Relaxed structures from a DFT study of these cases:
- B on Si's site with added H near the interface of HfO2/SiO2 on Si0.75Ge0.25(001) strained to Si
- B on Si's site near the interface of HfO2/SiO2 on Si0.75Ge0.25(001) strained to Si

They can include metastable forms and reference structures, such as a clean host or a free molecule. Learned potentials proposed many of the starting structures, and made any amorphous part.

A periodic cell (BGe22H5Hf33O130Si99, charge -1, net moment 1 μB), relaxed in r2SCAN:
290
Lattice="10.8885 0 0 0 10.8885 0 1.0626 -0.3853 38.1647" pbc="T T T"
O 2.817 2.749 0.063
O 8.287 8.119 0.113
Si 4.023 3.843 0.235
Si 9.452 9.254 0.213
Si 1.569 1.733 0.332
Si 1.971 7.04 0.305
Si 4.038 9.372 0.288
Si 7.18 6.967 0.408
Si 7.473 1.784 0.497
Si 9.111 3.553 0.494
Ge 2.795 0.038 1.548
Si 0.213 8.116 1.51
Si 8.482 0.031 1.643
Si 5.643 2.748 1.617
Si 3.04 5.485 1.646
Ge 5.559 8.163 1.634
Ge 8.271 5.373 1.74
Ge 10.928 2.736 1.767
Si 4.257 1.353 2.953
Ge 1.527 4.191 3.006
Si 9.775 6.77 2.974
Si 1.488 9.502 2.978
Ge 6.988 9.594 2.979
Si 6.881 4.069 3.138
Si 4.306 6.786 3.115
Si 9.734 1.276 3.179
Si 5.577 0.015 4.385
Ge 2.894 2.714 4.373
Si 8.31 2.692 4.432
Si 0.169 5.485 4.444
Ge 8.367 8.139 4.361
Si 2.879 8.177 4.374
Si 5.616 5.448 4.52
Si 0.221 10.822 4.474
Si 1.541 1.345 5.816
Si 6.937 1.348 5.76
Si 4.223 4.084 5.796
Si 9.696 4.075 5.786
Si 1.533 6.834 5.763
Si 7.005 6.805 5.832
Si 4.25 9.515 5.781
Si 9.705 9.502 5.784
Ge 8.311 -0.021 7.144
Si 2.929 0.019 7.165
Ge 5.58 2.7 7.156
Si 11.04 2.705 7.175
Ge 2.865 5.457 7.172
Si 8.379 5.457 7.18
Ge 11.036 8.131 7.178
Si 5.613 8.15 7.184
Ge 6.973 4.108 8.549
Si 4.252 1.343 8.584
Si 9.663 1.354 8.552
Si 1.495 4.079 8.551
Si 4.28 6.768 8.579
Si 9.694 6.785 8.613
Si 6.967 9.5 8.564
Ge 1.535 9.551 8.551
Si 5.662 0.006 9.923
Si 10.982 -0.019 9.908
Si 2.912 2.779 9.891
Ge 8.265 2.665 9.992
Si 5.58 5.391 9.985
Si 11.06 5.425 9.962
Ge 2.923 8.147 9.963
Si 8.321 8.162 9.958
Si 1.504 1.381 11.107
Si 9.649 4.092 11.289
Si 1.548 6.766 11.346
Si 6.942 6.794 11.294
Si 4.334 9.549 11.277
Si 6.792 1.408 11.443
Si 4.358 3.919 11.405
Si 9.641 9.549 11.369
Ge 2.908 0.102 12.483
B 5.436 2.523 12.476
Ge 11.047 2.672 12.541
Si 3.032 5.476 12.671
Ge 8.312 5.471 12.717
Ge 5.678 8.202 12.745
Si 11.054 8.155 12.697
Si 8.274 0.061 12.77
H 6.181 3.255 13.23
Si 4.343 1.44 13.847
Ge 1.569 4.091 13.869
Si 1.617 9.578 13.852
Si 9.758 1.349 14.069
Si 9.699 6.829 14.121
Si 4.24 6.904 14.171
Ge 7.041 9.586 14.321
Si 7.137 4.266 14.415
Si 2.705 2.507 15.149
Si 0.571 0.191 15.272
Si 10.972 5.23 15.256
Si 3.276 8.805 15.301
Si 5.028 10.522 15.26
Si 8.813 3.01 15.408
Si 5.859 5.873 15.521
Si 8.231 7.918 15.646
O 1.663 1.346 15.667
O 10.007 4.045 15.927
O 6.925 7.014 16.02
H 0.884 5.896 16.31
O 3.104 3.281 16.54
H 5.227 0.093 16.67
O 8.275 2.183 16.725
O 11.23 10.298 16.716
O 2.52 8.699 16.802
O 5.103 5.468 16.915
O 8.947 8.126 17.128
Si 1.317 9.389 17.657
O 6.52 3.586 18.026
Si 2.628 3.364 18.077
Si 7.896 2.744 18.185
O 1.11 3.977 18.234
O 10.076 5.931 18.158
Si 5.332 4.658 18.273
Si 9.834 7.525 18.343
O 11.269 8.268 18.369
O 2.702 1.89 18.718
O 9.249 3.501 18.717
O 3.857 4.183 18.786
Si 10.547 4.507 18.793
O 1.99 10.255 18.858
O 7.453 1.555 19.169
O 5.955 5.565 19.471
Si 2.091 0.76 19.669
O 9.054 7.749 19.79
O 0.592 1.287 20.048
O 6.687 10.093 20.151
Si 7.552 0.568 20.423
O 10.775 4.763 20.375
O 9.147 0.27 20.605
O 2.95 0.592 21.032
Si 6.396 5.183 20.975
Si 10.416 1.043 21.209
O 7.845 4.544 21.267
Si 9.219 7.994 21.382
Hf 6.015 8.803 21.457
O 5.298 4.148 21.615
O 6.383 6.659 21.68
O 7.1 1.216 21.827
O 3.269 5.762 21.827
O 10.371 8.968 21.772
Hf 9.751 4.477 21.962
O 10.053 2.425 22.062
O 4.165 8.237 22.059
O 9.348 6.586 22.245
O 7.867 8.562 22.203
O 2.854 3.149 22.334
O 1.563 7.702 22.313
Si 3.898 4.367 22.355
O 11.075 0.292 22.493
Si 3.027 7.188 22.532
O 5.419 10.27 22.737
Hf 3.154 1.039 22.937
O 11.305 4.817 23.309
Hf 0.709 9.242 23.289
O 2.603 9.961 23.45
Hf 7.594 6.627 23.482
Hf 6.59 0.847 23.701
O 4.91 1.952 23.744
O 1.605 1.816 23.904
O 3.849 4.6 24.015
O 6.48 5.004 23.986
Hf 10.447 1.545 24.107
O 8.871 4.865 24.115
O 8.421 1.98 24.175
O 3.355 7.205 24.209
O 5.894 7.608 24.21
Hf 1.857 3.829 24.336
Hf 4.455 9.188 24.28
O 11.472 7.831 24.822
Hf 10.437 6.035 24.888
O 8.733 7.45 24.946
O 10.643 10.606 24.89
Hf 5.051 5.922 25.147
O 6.229 10.142 25.057
O 3.727 0.334 25.229
Hf 7.518 3.606 25.171
O 11.006 3.072 25.419
O 1.385 5.48 25.63
O 6.589 1.668 25.71
Hf 4.55 2.194 25.88
O 2.726 3.01 26.064
O 5.599 4.008 26.095
Hf 2.165 7.315 26.169
O 3.724 8.769 26.189
O 6.704 6.269 26.49
O 3.766 6.019 26.669
O 8.611 9.764 26.683
O 9.794 5.992 26.765
Hf 6.828 -0.249 26.919
Hf 8.304 7.579 26.94
Hf 10.531 10.418 26.944
O 1.463 0.77 27.008
O 1.287 9.116 27.029
O 8.004 3.752 27.068
Hf 3.029 10.469 27.064
O 9.93 1.448 27.195
Hf 0.943 2.709 27.313
O 4.699 0.887 27.517
O 6.498 8.814 27.719
Hf 6.513 4.907 28.05
O 1.951 6.9 28.231
O 9.976 7.937 28.182
O 7.272 1.126 28.355
O 10.395 3.908 28.36
Hf 8.882 2.49 28.538
O 2.242 3.784 28.478
O 4.906 3.663 28.614
Hf 3.382 5.463 28.651
O 8.027 6.163 28.708
Hf 9.958 5.847 28.909
O 5.226 6.381 29.008
O 2.774 9.715 29.03
O 10.623 10.327 29.029
Hf 0.835 8.504 29.138
Hf 5.599 1.873 29.363
O 0.922 1.859 29.503
Hf 5.761 8.32 29.546
O 7.298 3.459 29.562
O 5.413 10.48 29.823
O 3.727 1.501 30.05
O 11.071 6.925 30.271
O 9.279 1.873 30.432
Hf 2.354 2.96 30.357
O 2.904 5.102 30.537
O 7.376 8.187 30.522
Hf 10.897 0.48 30.741
Hf 3.611 10.357 30.682
O 9.532 4.658 30.89
O 4.401 8.462 31.047
O 0.908 9.35 31.047
O 5.843 2.499 31.396
Hf 7.924 3.233 31.554
O 1.942 0.844 31.753
O 1.046 3.677 31.805
Si 10.567 4.492 32.111
Si 7.702 8.387 32.092
O 3.491 3.367 32.227
O 7.062 4.919 32.22
Hf 11.155 7.858 32.305
O 9.873 0.08 32.429
O 2.382 7.202 32.415
O 9.163 7.824 32.354
O 7.455 9.936 32.458
Hf 2.503 5.172 32.615
Si 4.823 2.59 32.671
O 7.795 1.687 32.774
O 11.224 5.801 32.778
O 6.49 7.577 32.908
O 3.201 9.824 32.856
O 4.253 1.101 33.029
Si 8.399 0.23 33.074
Si 2.738 0.463 33.144
O 4.711 5.93 33.087
Hf 4.041 7.938 33.122
O 9.739 3.573 33.203
Si 6.36 5.923 33.24
O 5.426 3.308 34.005
O 11.175 8.711 34.091
O 1.906 0.766 34.455
O 2.43 5.172 34.572
O 8.247 0.045 34.694
O 7.166 5.819 34.651
Si 9.958 3.416 34.871
O 3.4 7.582 34.971
O 11.487 2.868 35.196
O 8.763 2.485 35.397
O 9.617 4.896 35.406
O 9.238 7.449 35.385
O 3.466 2.523 35.466
Si 5.094 2.778 35.534
Si 10.735 8.119 35.523
O 6.171 1.541 35.648
Si 1.934 1.944 35.583
Si 8.468 6.041 35.615
Si 2.421 6.42 35.602
Si 7.784 1.217 35.709
O 11.799 6.95 35.86
O 5.426 3.765 36.786
O 10.796 9.184 36.774
O 1.832 1.25 37.038
O 2.817 5.84 37.067
O 7.849 5.959 37.109
O 8.104 0.751 37.208
H 5.748 9.56 37.242
H 10.66 3.59 37.33
O 3.986 7.889 37.969

A periodic cell (BGe22H5Hf33O130Si99, charge -1, net moment 1 μB), relaxed in r2SCAN:
290
Lattice="10.8885 0 0 0 10.8885 0 1.0626 -0.3853 38.1647" pbc="T T T"
O 2.849 2.754 0.065
O 8.318 8.123 0.115
Si 4.053 3.852 0.234
Si 9.481 9.261 0.213
Si 1.6 1.741 0.336
Si 2.004 7.05 0.304
Si 4.075 9.378 0.29
Si 7.209 6.974 0.412
Si 7.51 1.79 0.494
Si 9.148 3.561 0.492
Ge 2.831 0.045 1.548
Si 0.249 8.128 1.508
Si 8.519 0.04 1.647
Si 5.684 2.755 1.611
Si 3.073 5.496 1.648
Ge 5.594 8.173 1.642
Ge 8.308 5.38 1.739
Ge 0.074 2.747 1.773
Si 4.303 1.361 2.945
Ge 1.564 4.2 3.013
Si 9.814 6.778 2.971
Si 1.526 9.51 2.98
Ge 7.027 9.602 2.986
Si 6.923 4.071 3.137
Si 4.341 6.794 3.12
Si 9.774 1.283 3.184
Si 5.617 0.027 4.389
Ge 2.949 2.725 4.364
Si 8.356 2.702 4.441
Si 0.206 5.499 4.45
Ge 8.409 8.145 4.361
Si 2.917 8.189 4.383
Si 5.655 5.447 4.514
Si 0.267 10.834 4.48
Si 1.612 1.355 5.806
Si 6.977 1.362 5.765
Si 4.261 4.098 5.804
Si 9.748 4.083 5.802
Si 1.571 6.846 5.771
Si 7.047 6.796 5.822
Si 4.293 9.528 5.789
Si 9.746 9.511 5.783
Ge 8.358 -0.005 7.141
Si 2.981 0.038 7.185
Si 0.252 2.726 7.165
Ge 5.614 2.711 7.165
Ge 2.907 5.476 7.184
Si 8.407 5.454 7.191
Si 5.66 8.142 7.165
Ge 11.073 8.143 7.184
Si 9.761 1.368 8.503
Si 7.007 9.498 8.535
Si 4.289 1.381 8.619
Si 1.573 4.093 8.593
Ge 6.979 4.124 8.577
Si 4.321 6.787 8.588
Si 9.725 6.789 8.61
Ge 1.577 9.564 8.555
Si 5.687 -0.028 9.888
Si 11.038 0.007 9.91
Ge 8.399 2.701 9.915
Si 8.358 8.178 9.945
Si 3 2.826 9.985
Si 5.593 5.419 10.03
Si 11.092 5.44 9.966
Ge 2.965 8.174 9.973
Si 1.549 1.409 11.127
Si 7.184 1.14 11.214
Si 9.675 4.124 11.303
Si 1.563 6.8 11.341
Si 6.97 6.832 11.286
Si 9.705 9.537 11.341
Si 4.36 9.584 11.304
Si 4.368 4.057 11.577
H 6.209 2.252 12.204
Ge 2.987 0.184 12.522
Ge 11.044 2.67 12.544
Ge 8.251 5.444 12.713
Si 2.961 5.553 12.741
Si 11.102 8.183 12.668
Si 8.375 -0.064 12.806
Ge 5.674 8.205 12.75
B 5.441 2.966 12.96
Ge 1.509 4.104 13.909
Si 1.634 9.648 13.851
Si 4.34 1.554 13.984
Si 9.688 6.869 14.041
Si 9.733 1.355 14.068
Si 6.766 4.053 14.092
Si 4.213 6.965 14.209
Ge 7.003 9.559 14.353
Si 2.631 2.53 15.213
Si 10.81 5.219 15.207
Si 0.528 0.217 15.285
Si 8.563 2.995 15.258
Si 3.263 8.871 15.33
Si 5.035 10.578 15.322
Si 5.815 5.769 15.438
Si 8.216 7.849 15.609
O 1.578 1.387 15.746
O 9.659 4.143 15.748
O 7.049 6.749 15.895
H 0.669 5.805 16.34
O 8.082 2.222 16.632
O 3.06 3.318 16.579
H 5.293 0.072 16.744
O 11.164 10.278 16.697
O 2.485 8.724 16.816
O 5.102 5.425 16.879
O 8.878 8.085 17.114
Si 1.258 9.394 17.654
Si 7.822 2.724 18.138
Si 2.572 3.398 18.108
O 6.429 3.551 18.121
O 1.039 3.978 18.222
O 10.004 5.921 18.187
Si 5.278 4.674 18.279
Si 9.774 7.517 18.34
O 11.211 8.262 18.351
O 9.197 3.469 18.631
O 2.665 1.927 18.756
O 3.787 4.25 18.804
Si 10.474 4.487 18.789
O 1.915 10.283 18.847
O 7.464 1.49 19.105
O 5.908 5.606 19.458
Si 2.037 0.776 19.674
O 9.004 7.768 19.788
O 11.428 1.305 20.056
O 6.653 10.079 20.142
Si 7.518 0.558 20.401
O 10.703 4.706 20.372
O 9.107 0.255 20.63
O 2.898 0.582 21.031
Si 6.363 5.193 20.955
Si 10.374 1.04 21.221
O 7.809 4.541 21.239
Si 9.182 7.997 21.381
Hf 5.986 8.797 21.453
O 5.267 4.156 21.595
O 6.36 6.659 21.679
O 7.045 1.23 21.79
O 3.234 5.761 21.825
O 10.342 8.96 21.776
Hf 9.698 4.466 21.975
O 10.01 2.418 22.078
O 4.136 8.234 22.06
O 9.307 6.582 22.234
O 7.835 8.568 22.21
O 2.828 3.148 22.327
Si 3.871 4.367 22.346
O 1.535 7.701 22.315
O 11.045 0.289 22.497
Si 2.998 7.186 22.534
O 5.389 10.27 22.727
Hf 3.122 1.036 22.932
O 11.274 4.816 23.304
Hf 0.681 9.24 23.291
Hf 7.565 6.63 23.484
O 2.576 9.959 23.451
Hf 6.561 0.853 23.676
O 4.88 1.951 23.734
O 1.577 1.816 23.9
O 3.826 4.598 24.007
O 6.453 5.002 23.981
Hf 10.42 1.543 24.116
O 8.842 4.865 24.113
O 8.392 1.977 24.166
O 3.329 7.203 24.209
O 5.867 7.608 24.212
Hf 1.83 3.83 24.328
Hf 4.431 9.19 24.277
O 11.448 7.83 24.824
Hf 10.414 6.033 24.886
O 8.713 7.45 24.943
O 10.623 10.602 24.893
O 6.21 10.147 25.042
Hf 5.025 5.918 25.144
O 3.705 0.332 25.225
Hf 7.488 3.603 25.17
O 10.983 3.074 25.418
O 1.364 5.48 25.624
O 6.561 1.67 25.697
Hf 4.525 2.192 25.871
O 2.702 3.011 26.057
O 5.573 4.007 26.094
Hf 2.143 7.315 26.167
O 3.704 8.768 26.186
O 6.687 6.267 26.486
O 3.745 6.018 26.667
O 8.592 9.765 26.679
O 9.775 5.992 26.764
Hf 6.808 -0.247 26.905
Hf 8.286 7.58 26.937
Hf 10.512 10.415 26.946
O 1.445 0.77 27.008
O 1.27 9.116 27.029
O 7.983 3.751 27.063
Hf 3.012 10.469 27.063
O 9.914 1.447 27.191
Hf 0.929 2.711 27.312
O 4.68 0.89 27.512
O 6.479 8.817 27.711
Hf 6.497 4.909 28.05
O 1.933 6.899 28.23
O 9.961 7.94 28.178
O 7.255 1.129 28.342
O 10.378 3.909 28.356
Hf 8.866 2.49 28.534
O 2.228 3.787 28.476
O 4.892 3.667 28.62
Hf 3.367 5.467 28.652
O 8.012 6.165 28.707
Hf 9.944 5.849 28.907
O 5.212 6.386 29.004
O 2.761 9.714 29.028
O 10.609 10.328 29.031
Hf 0.821 8.505 29.137
Hf 5.587 1.874 29.36
O 0.914 1.862 29.504
Hf 5.753 8.325 29.543
O 7.289 3.462 29.56
O 5.402 10.482 29.82
O 3.717 1.501 30.05
O 11.057 6.928 30.269
O 9.268 1.872 30.427
Hf 2.347 2.964 30.356
O 2.894 5.105 30.537
O 7.37 8.195 30.52
Hf 10.89 0.483 30.741
Hf 3.598 10.357 30.68
O 9.528 4.657 30.891
O 4.394 8.464 31.044
O 0.904 9.352 31.045
O 5.839 2.498 31.393
Hf 7.918 3.235 31.552
O 1.936 0.845 31.756
O 1.044 3.678 31.808
Si 10.564 4.493 32.111
Si 7.699 8.394 32.09
O 3.492 3.371 32.226
O 7.062 4.921 32.223
Hf 11.153 7.86 32.304
O 9.87 0.085 32.43
O 2.381 7.202 32.414
O 9.16 7.833 32.353
O 7.452 9.942 32.458
Hf 2.501 5.173 32.618
Si 4.822 2.591 32.671
O 7.793 1.693 32.777
O 11.222 5.803 32.777
O 6.489 7.581 32.907
O 3.198 9.826 32.855
O 4.251 1.103 33.028
Si 8.396 0.235 33.075
Si 2.736 0.465 33.146
O 4.714 5.933 33.091
Hf 4.041 7.939 33.12
O 9.741 3.574 33.206
Si 6.364 5.928 33.243
O 5.432 3.306 34.003
O 11.181 8.712 34.09
O 1.913 0.769 34.462
O 2.432 5.178 34.575
O 8.249 0.048 34.695
O 7.174 5.827 34.654
Si 9.966 3.419 34.874
O 3.403 7.589 34.97
O 11.497 2.872 35.198
O 8.774 2.488 35.401
O 9.625 4.9 35.408
O 9.247 7.455 35.387
O 3.477 2.53 35.468
Si 5.105 2.783 35.536
Si 10.745 8.124 35.525
Si 1.945 1.95 35.588
Si 8.477 6.047 35.618
Si 2.428 6.426 35.605
Si 7.795 1.22 35.714
O 6.182 1.546 35.657
O 11.806 6.953 35.865
O 5.443 3.775 36.783
O 10.813 9.193 36.772
O 1.853 1.259 37.045
O 2.836 5.851 37.068
O 7.865 5.968 37.115
O 8.127 0.751 37.21
H 5.79 9.564 37.245
H 10.703 3.604 37.333
O 4.027 7.892 37.966

A periodic cell (BGe22H5Hf33O130Si99), relaxed in r2SCAN:
290
Lattice="10.8885 0 0 0 10.8885 0 1.0626 -0.3853 38.1647" pbc="T T T"
O 2.846 2.763 0.09
O 8.314 8.132 0.138
Si 4.052 3.86 0.233
Si 9.479 9.268 0.209
Si 1.595 1.747 0.334
Si 2.001 7.055 0.299
Si 4.072 9.387 0.288
Si 7.206 6.978 0.409
Si 7.505 1.799 0.492
Si 9.145 3.569 0.493
Ge 2.828 0.054 1.549
Si 0.247 8.134 1.508
Si 8.517 0.048 1.643
Si 5.681 2.768 1.618
Si 3.071 5.504 1.646
Ge 5.59 8.178 1.638
Ge 8.304 5.386 1.74
Ge 0.069 2.752 1.772
Si 4.297 1.368 2.947
Ge 1.559 4.208 3.005
Si 9.811 6.784 2.969
Si 1.523 9.518 2.978
Ge 7.022 9.61 2.977
Si 6.92 4.086 3.144
Si 4.337 6.804 3.119
Si 9.769 1.29 3.183
Si 5.613 0.032 4.385
Ge 2.937 2.734 4.363
Si 8.353 2.71 4.44
Si 0.203 5.503 4.445
Si 2.913 8.197 4.381
Ge 8.403 8.153 4.354
Si 5.65 5.466 4.521
Si 0.262 10.84 4.476
Si 1.597 1.362 5.808
Si 6.974 1.366 5.758
Si 4.255 4.105 5.796
Si 9.742 4.091 5.799
Si 1.568 6.849 5.766
Si 7.045 6.82 5.83
Si 4.289 9.537 5.788
Si 9.743 9.513 5.777
Ge 8.354 -0.002 7.133
Si 2.97 0.041 7.179
Si 0.238 2.735 7.172
Ge 5.61 2.715 7.151
Ge 2.903 5.479 7.178
Si 8.407 5.465 7.186
Ge 11.068 8.144 7.177
Si 5.652 8.163 7.183
Si 9.756 1.357 8.506
Ge 1.574 9.559 8.548
Si 4.282 1.39 8.601
Si 1.569 4.099 8.588
Ge 6.974 4.126 8.557
Si 4.317 6.787 8.585
Si 9.727 6.792 8.607
Si 7.018 9.513 8.552
Si 5.657 -0.013 9.903
Si 11.043 0.001 9.91
Ge 8.397 2.72 9.914
Si 8.359 8.171 9.95
Si 2.988 2.816 9.973
Si 5.603 5.422 10.018
Si 11.094 5.442 9.964
Ge 2.959 8.168 9.968
Si 1.55 1.401 11.13
Si 7.153 1.185 11.252
Si 9.689 4.122 11.309
Si 1.571 6.79 11.34
Si 6.973 6.825 11.291
Si 9.71 9.529 11.341
Si 4.353 9.565 11.311
Si 4.375 4.041 11.54
H 6.293 2.235 12.142
Ge 2.977 0.163 12.521
Ge 11.052 2.663 12.547
Ge 8.262 5.44 12.713
Si 2.97 5.534 12.747
Si 11.103 8.174 12.68
Si 8.37 -0.066 12.838
Ge 5.672 8.19 12.753
B 5.466 2.923 12.939
Ge 1.509 4.096 13.915
Si 1.635 9.632 13.861
Si 4.352 1.514 13.975
Si 9.694 6.86 14.05
Si 9.754 1.352 14.079
Si 6.795 4.028 14.086
Si 4.213 6.956 14.214
Ge 6.992 9.53 14.366
Si 2.649 2.532 15.213
Si 10.818 5.214 15.223
Si 0.542 0.202 15.296
Si 8.579 2.973 15.28
Si 3.258 8.855 15.348
Si 5.037 10.556 15.344
Si 5.802 5.745 15.44
Si 8.22 7.823 15.623
O 1.625 1.356 15.715
O 9.664 4.137 15.743
O 7.068 6.696 15.859
H 0.685 5.8 16.348
O 8.098 2.195 16.639
O 3.066 3.309 16.579
O 11.173 10.278 16.705
H 5.296 0.075 16.756
O 2.48 8.713 16.821
O 5.097 5.417 16.877
O 8.869 8.061 17.118
Si 1.257 9.387 17.674
Si 7.826 2.713 18.148
Si 2.575 3.384 18.117
O 6.44 3.549 18.073
O 1.044 3.969 18.214
O 10.01 5.906 18.178
Si 5.287 4.661 18.283
O 11.204 8.251 18.344
Si 9.771 7.499 18.355
O 9.205 3.458 18.622
O 2.663 1.906 18.744
O 3.796 4.232 18.799
Si 10.48 4.476 18.801
O 1.92 10.273 18.856
O 7.442 1.493 19.113
O 5.923 5.587 19.453
Si 2.042 0.769 19.69
O 9 7.754 19.789
O 11.433 1.298 20.06
O 6.652 10.073 20.143
Si 7.516 0.551 20.41
O 10.71 4.7 20.376
O 9.111 0.259 20.608
O 2.909 0.579 21.037
Si 6.372 5.19 20.961
Si 10.372 1.038 21.224
O 7.817 4.532 21.229
Si 9.185 7.995 21.386
Hf 5.986 8.8 21.47
O 5.271 4.156 21.595
O 6.371 6.661 21.672
O 7.054 1.22 21.8
O 3.239 5.757 21.824
O 10.355 8.955 21.753
Hf 9.701 4.463 21.989
O 4.136 8.23 22.047
O 10.009 2.417 22.074
O 9.309 6.58 22.233
O 7.844 8.572 22.214
O 2.837 3.142 22.328
O 1.537 7.696 22.314
Si 3.877 4.365 22.351
O 11.032 0.282 22.5
Si 3.001 7.184 22.532
O 5.382 10.276 22.735
Hf 3.132 1.034 22.947
O 11.279 4.815 23.304
Hf 0.681 9.234 23.288
Hf 7.569 6.635 23.491
O 2.573 9.955 23.45
Hf 6.565 0.851 23.69
O 4.887 1.956 23.743
O 1.577 1.813 23.896
O 3.828 4.599 24.01
O 6.458 5.006 23.979
Hf 10.421 1.538 24.123
O 8.847 4.862 24.109
O 8.394 1.977 24.169
O 3.334 7.205 24.208
O 5.869 7.613 24.202
Hf 1.833 3.827 24.332
Hf 4.427 9.192 24.285
O 11.45 7.826 24.822
Hf 10.418 6.029 24.893
O 8.718 7.449 24.946
O 10.625 10.598 24.896
O 6.209 10.146 25.049
Hf 5.028 5.921 25.144
O 3.704 0.333 25.22
Hf 7.49 3.604 25.173
O 10.986 3.073 25.419
O 1.368 5.478 25.626
O 6.566 1.669 25.704
Hf 4.528 2.195 25.881
O 2.704 3.009 26.058
O 5.575 4.009 26.091
Hf 2.144 7.313 26.17
O 3.704 8.769 26.189
O 6.689 6.267 26.484
O 3.747 6.019 26.668
O 8.592 9.764 26.682
O 9.777 5.99 26.768
Hf 6.808 -0.25 26.913
Hf 8.287 7.58 26.942
Hf 10.511 10.415 26.95
O 1.445 0.771 27.011
O 1.27 9.115 27.03
O 7.984 3.751 27.065
Hf 3.01 10.469 27.065
O 9.913 1.447 27.191
Hf 0.928 2.711 27.315
O 4.679 0.886 27.513
O 6.483 8.812 27.716
Hf 6.498 4.909 28.051
O 1.931 6.896 28.231
O 9.962 7.939 28.18
O 7.255 1.127 28.348
O 10.378 3.908 28.361
Hf 8.865 2.489 28.536
O 2.23 3.784 28.479
O 4.894 3.662 28.615
Hf 3.367 5.466 28.652
O 8.012 6.165 28.709
Hf 9.944 5.849 28.91
O 5.212 6.382 29.007
O 2.76 9.713 29.027
O 10.609 10.328 29.034
Hf 0.822 8.505 29.138
Hf 5.587 1.873 29.362
O 0.913 1.861 29.509
Hf 5.755 8.322 29.548
O 7.288 3.462 29.562
O 5.399 10.477 29.819
O 3.718 1.499 30.056
O 11.056 6.93 30.275
O 9.265 1.872 30.431
Hf 2.347 2.962 30.359
O 2.894 5.106 30.54
O 7.371 8.196 30.527
Hf 10.889 0.483 30.744
Hf 3.596 10.354 30.679
O 9.527 4.657 30.897
O 4.393 8.461 31.049
O 0.909 9.354 31.047
O 5.841 2.495 31.398
Hf 7.918 3.234 31.552
O 1.937 0.848 31.762
O 1.045 3.68 31.812
Si 10.565 4.494 32.115
Si 7.699 8.397 32.096
O 3.493 3.373 32.23
O 7.063 4.92 32.23
Hf 11.152 7.86 32.301
O 9.871 0.085 32.435
O 2.381 7.204 32.419
O 9.16 7.837 32.364
O 7.45 9.945 32.467
Hf 2.502 5.175 32.617
Si 4.822 2.592 32.673
O 7.796 1.698 32.789
O 11.222 5.805 32.782
O 6.489 7.582 32.913
O 3.202 9.828 32.86
O 4.251 1.109 33.044
Si 8.397 0.237 33.079
Si 2.738 0.467 33.149
O 4.713 5.934 33.097
Hf 4.042 7.942 33.119
O 9.746 3.576 33.215
Si 6.363 5.929 33.245
O 5.431 3.311 34.007
O 11.187 8.71 34.094
O 1.915 0.772 34.468
O 2.428 5.177 34.579
O 8.252 0.051 34.703
O 7.174 5.829 34.659
Si 9.968 3.423 34.876
O 3.405 7.591 34.977
O 11.496 2.875 35.214
O 8.778 2.493 35.417
O 9.626 4.902 35.419
O 9.249 7.457 35.401
O 3.478 2.534 35.487
Si 5.105 2.787 35.534
Si 10.749 8.124 35.525
Si 1.945 1.954 35.588
Si 8.478 6.048 35.616
Si 2.429 6.428 35.601
Si 7.795 1.225 35.713
O 6.183 1.552 35.667
O 11.81 6.959 35.884
O 5.442 3.777 36.789
O 10.81 9.197 36.776
O 1.851 1.263 37.052
O 2.84 5.853 37.071
O 7.865 5.971 37.119
O 8.118 0.758 37.218
H 5.79 9.575 37.248
H 10.709 3.62 37.341
O 4.021 7.904 37.976
